Relaxed structures from a DFT study of interstitial N at the Σ11 (113)[1-10] symmetric tilt grain boundary in L12 Al3Sc

They can include metastable forms and reference structures, such as a clean host or a free molecule. Learned potentials proposed many of the starting structures, and made any amorphous part.

A bicrystal and its third vector (Al132NSc44), relaxed in r2SCAN:
177
Lattice="11.5587 0 -0.0001 -2.8897 9.5839 0 -0.0002 0 27.7002" pbc="T T T"
Al 4.333 4.714 -0.001
Al 10.112 4.711 -0.001
Sc 1.443 4.841 -0.001
Sc 7.223 4.839 -0.001
Al 0.03 9.569 -0.001
Al 2.857 9.569 -0.001
Al 5.81 9.57 -0.001
Al 8.636 9.573 -0.001
Al -0.012 2.579 1.354
Al 2.898 2.581 1.354
Al 5.768 2.58 1.353
Al 8.677 2.579 1.354
Al 1.443 7.409 1.385
Al 7.222 7.409 1.384
Sc -1.445 7.402 1.471
Sc 4.334 7.401 1.471
Sc 4.333 0.418 2.612
Sc 10.112 0.418 2.614
Al 1.443 0.472 2.557
Al 7.223 0.471 2.557
Al 0.009 5.196 2.554
Al 2.879 5.195 2.553
Al 5.787 5.195 2.552
Al 8.658 5.195 2.554
Sc 1.443 3.054 3.838
Al 4.332 3.054 3.809
Sc 7.222 3.053 3.837
Al 10.111 3.054 3.811
Al 8.666 7.848 3.849
Al 0.001 7.849 3.852
Al 2.888 7.849 3.852
Al 5.777 7.848 3.85
Sc -1.444 5.665 5.041
Sc 4.334 5.664 5.042
Al 7.224 5.668 5.048
Al -0.001 0.877 5.069
Al 2.885 0.877 5.067
Al 5.779 0.878 5.067
Al 8.663 0.877 5.067
Al 1.445 5.67 5.05
Al -0.001 3.497 6.308
Al 2.887 3.498 6.306
Al 5.781 3.497 6.307
Al 8.671 3.494 6.305
Al -1.447 8.274 6.311
Sc 1.444 8.285 6.31
Al 4.332 8.275 6.314
Sc 7.221 8.281 6.301
Sc 1.444 1.307 7.539
Al 4.333 1.318 7.527
Sc 7.217 1.31 7.537
Al 10.109 1.316 7.524
Al 0 6.092 7.538
Al 2.889 6.098 7.536
Al 5.779 6.098 7.535
Al 8.668 6.089 7.532
Al 1.447 3.927 8.793
Sc 4.337 3.929 8.796
Al 7.225 3.923 8.794
Sc 10.117 3.921 8.808
Al 0.001 8.718 8.773
Al 2.885 8.723 8.774
Al 5.784 8.719 8.771
Al 8.665 8.703 8.76
Al -0.023 1.714 9.968
Al 2.88 1.743 9.998
Al 5.772 1.744 9.997
Al 8.659 1.75 9.994
Al -1.447 6.527 10.021
Al 4.334 6.546 10.03
Sc 7.229 6.539 10.006
Sc 1.44 6.561 10.008
Sc -1.465 9.134 11.204
Sc 4.332 9.182 11.224
Al 0.03 4.391 11.304
Al 2.883 4.431 11.261
Al 5.802 4.403 11.284
Al 8.669 4.39 11.294
Al 1.426 9.141 11.325
Al 7.217 9.116 11.278
Al 1.433 2.153 12.403
Sc 4.296 2.237 12.394
Sc 10.115 2.174 12.372
Al 7.219 2.184 12.461
Al -0.015 6.978 12.492
Al 2.901 7.034 12.49
Al 5.777 7.028 12.49
Al 8.68 6.997 12.497
Al 2.811 0.031 13.849
Al 5.825 0.015 13.849
Al 8.631 0.015 13.849
N 2.693 2.061 13.849
Sc 1.498 4.744 13.849
Sc 7.233 4.744 13.849
Al -1.427 4.852 13.85
Al 4.371 4.983 13.85
Al -2.884 9.573 13.849
Al 7.218 2.184 15.238
Al -0.015 6.978 15.207
Al 2.901 7.034 15.208
Al 5.777 7.028 15.209
Al 8.679 6.997 15.201
Al 1.432 2.152 15.295
Sc 4.295 2.237 15.305
Sc 10.114 2.174 15.327
Al 0.03 4.39 16.395
Al 2.883 4.431 16.438
Al 5.802 4.403 16.415
Al 8.668 4.39 16.405
Al 1.426 9.141 16.374
Al 7.217 9.116 16.421
Sc -1.466 9.134 16.495
Sc 4.332 9.182 16.475
Al -0.023 1.714 17.731
Al 2.879 1.743 17.701
Al 5.772 1.744 17.702
Al 8.659 1.75 17.705
Al -1.447 6.527 17.678
Al 4.334 6.546 17.669
Sc 7.228 6.539 17.693
Sc 1.439 6.56 17.691
Al 1.447 3.927 18.906
Sc 4.337 3.929 18.903
Al 7.224 3.923 18.905
Sc 10.116 3.921 18.891
Al 0.001 8.717 18.926
Al 2.885 8.723 18.925
Al 5.783 8.719 18.928
Al 8.664 8.703 18.939
Sc 1.444 1.306 20.159
Al 4.332 1.318 20.172
Sc 7.217 1.31 20.162
Al 10.109 1.316 20.175
Al -0.001 6.092 20.162
Al 2.888 6.098 20.163
Al 5.778 6.098 20.164
Al 8.668 6.089 20.167
Al -0.001 3.497 21.391
Al 2.887 3.497 21.393
Al 5.78 3.497 21.392
Al 8.67 3.494 21.394
Al -1.447 8.274 21.388
Sc 1.443 8.285 21.389
Al 4.331 8.275 21.385
Sc 7.221 8.281 21.398
Al -0.001 0.877 22.631
Al 2.885 0.877 22.632
Al 5.778 0.878 22.632
Al 8.662 0.877 22.632
Al 1.444 5.67 22.649
Sc -1.444 5.665 22.658
Sc 4.334 5.664 22.657
Al 7.224 5.668 22.651
Al 0.001 7.849 23.847
Al 2.888 7.849 23.847
Al 5.777 7.848 23.849
Al 8.666 7.848 23.849
Sc 1.443 3.054 23.861
Al 4.332 3.054 23.89
Sc 7.222 3.053 23.862
Al 10.111 3.054 23.887
Sc 4.332 0.418 25.087
Sc 10.111 0.418 25.085
Al 1.443 0.472 25.142
Al 7.222 0.471 25.142
Al 0.008 5.196 25.145
Al 2.878 5.195 25.146
Al 5.787 5.195 25.147
Al 8.658 5.195 25.145
Sc -1.445 7.402 26.228
Sc 4.333 7.401 26.228
Al -0.012 2.579 26.345
Al 2.898 2.58 26.345
Al 5.768 2.58 26.345
Al 8.677 2.579 26.345
Al 1.443 7.409 26.314
Al 7.222 7.409 26.314

A bicrystal and its third vector (Al66NSc22), relaxed in r2SCAN:
89
Lattice="5.7793 0 0.0003 2.8897 9.5839 0 0.0014 -0.0004 27.6968" pbc="T T T"
Al 4.334 4.703 0.001
Sc 7.223 4.835 0.001
Al 5.808 9.566 0.001
Al 8.636 9.569 0.001
Al 2.9 2.576 1.356
Al 5.768 2.575 1.355
Al 7.226 7.404 1.386
Sc 4.337 7.4 1.473
Sc 4.333 0.414 2.614
Al 1.445 0.468 2.562
Al 2.882 5.192 2.554
Al 5.79 5.192 2.554
Sc 1.444 3.05 3.839
Al 4.333 3.051 3.812
Al 2.887 7.845 3.852
Al 5.784 7.844 3.853
Sc 4.339 5.661 5.042
Al 2.885 0.875 5.066
Al 5.779 0.876 5.068
Al 7.228 5.667 5.051
Al 2.894 3.492 6.305
Al 5.782 3.495 6.307
Al 4.334 8.274 6.312
Sc 7.224 8.28 6.304
Sc 1.441 1.307 7.536
Al 4.332 1.316 7.519
Al 2.893 6.091 7.532
Al 5.782 6.093 7.536
Al 1.452 3.926 8.79
Sc 4.344 3.922 8.801
Al 2.886 8.71 8.756
Al 5.786 8.72 8.767
Al 2.873 1.749 9.995
Al 5.756 1.716 9.969
Al 4.337 6.536 10.014
Sc 7.229 6.562 10.004
Sc 4.313 9.144 11.197
Al 2.896 4.427 11.26
Al 5.827 4.399 11.296
Al 7.201 9.135 11.311
Al 1.432 2.153 12.403
Sc 4.303 2.219 12.392
Al 2.907 7.017 12.493
Al 5.776 6.997 12.483
Al 2.81 0.027 13.85
N 2.698 2.066 13.85
Sc 1.512 4.738 13.85
Al 4.395 4.966 13.85
Al 2.911 9.569 13.85
Al 2.907 7.017 15.206
Al 5.777 6.997 15.216
Al 1.432 2.152 15.295
Sc 4.303 2.219 15.308
Al 2.896 4.426 16.44
Al 5.827 4.399 16.404
Al 7.202 9.136 16.389
Sc 4.314 9.144 16.503
Al 2.873 1.749 17.704
Al 5.757 1.717 17.73
Al 4.337 6.536 17.685
Sc 7.229 6.562 17.695
Al 1.453 3.926 18.909
Sc 4.345 3.922 18.898
Al 2.886 8.71 18.944
Al 5.787 8.72 18.932
Sc 1.442 1.307 20.164
Al 4.333 1.316 20.181
Al 2.894 6.091 20.167
Al 5.783 6.093 20.163
Al 2.895 3.493 21.395
Al 5.783 3.495 21.392
Al 4.334 8.274 21.388
Sc 7.225 8.28 21.395
Al 2.886 0.876 22.633
Al 5.78 0.876 22.631
Al 7.229 5.667 22.648
Sc 4.339 5.661 22.658
Al 2.888 7.845 23.848
Al 5.784 7.844 23.846
Sc 1.445 3.05 23.86
Al 4.334 3.051 23.888
Sc 4.335 0.413 25.086
Al 1.446 0.468 25.138
Al 2.883 5.192 25.145
Al 5.791 5.192 25.145
Sc 4.337 7.4 26.227
Al 2.902 2.574 26.344
Al 5.769 2.576 26.344
Al 7.225 7.404 26.314
